Relaxed crystal structures

TaNb3Ga2C2 (P3m1), relaxed in r2SCAN:
{"group": "P3m1", "cell": {"a": 3.132, "c": 13.542}, "sites": [["Ta", "1a", 0, 0, 0], ["Nb", "1a", 0, 0, 0.3186], ["Nb", "1b", "1/3", "2/3", 0.4992], ["Nb", "1b", "1/3", "2/3", 0.8197], ["Ga", "1a", 0, 0, 0.6594], ["Ga", "1b", "1/3", "2/3", 0.1592], ["C", "1c", "2/3", "1/3", 0.409], ["C", "1c", "2/3", "1/3", 0.9111]]}

HfTi5C4 (Cm), relaxed in r2SCAN:
{"group": "Cm", "cell": {"a": 5.408, "b": 9.237, "c": 5.405, "beta": 111}, "sites": [["Hf", "2a", 0.26, 0, 0.255], ["Ti", "2a", 0.7425, 0, 0.7535], ["Ti", "4b", 0.2572, 0.3407, 0.287], ["Ti", "4b", 0.7708, 0.3397, 0.7463], ["C", "2a", 0.5204, 0, 0.01], ["C", "2a", 0.0091, 0, 0.5227], ["C", "4b", 0.0145, 0.3307, 0.5176]]}

Y2Mo2Si2C (C2/m), relaxed in r2SCAN:
{"group": "C2/m", "cell": {"a": 11.091, "b": 3.819, "c": 7.147, "beta": 125.67}, "sites": [["Y", "4i", 0.425, 0, 0.7046], ["Mo", "4i", 0.2061, 0, 0.0832], ["Si", "4i", 0.1317, 0, 0.6651], ["C", "2a", 0, 0, 0]]}

Ti2CN (Imma), relaxed in r2SCAN:
{"group": "Imma", "cell": {"a": 6.043, "b": 8.566, "c": 6.047}, "sites": [["Ti", "4e", 0, 0.25, 0.4965], ["Ti", "4e", 0, 0.25, 0.9991], ["Ti", "8g", 0.25, 0.0009, 0.25], ["C", "4a", 0, 0, 0], ["C", "4c", 0.25, 0.25, 0.25], ["N", "4b", 0, 0, 0.5], ["N", "4d", 0.25, 0.25, 0.75]]}

Ti2CN (Imma), relaxed in PBEsol:
{"group": "Imma", "cell": {"a": 6.003, "b": 8.498, "c": 6.008}, "sites": [["Ti", "4e", 0, 0.25, 0.4973], ["Ti", "4e", 0, 0.25, 0.9988], ["Ti", "8g", 0.25, 0.0006, 0.25], ["C", "4a", 0, 0, 0], ["C", "4c", 0.25, 0.25, 0.25], ["N", "4b", 0, 0, 0.5], ["N", "4d", 0.25, 0.25, 0.75]]}
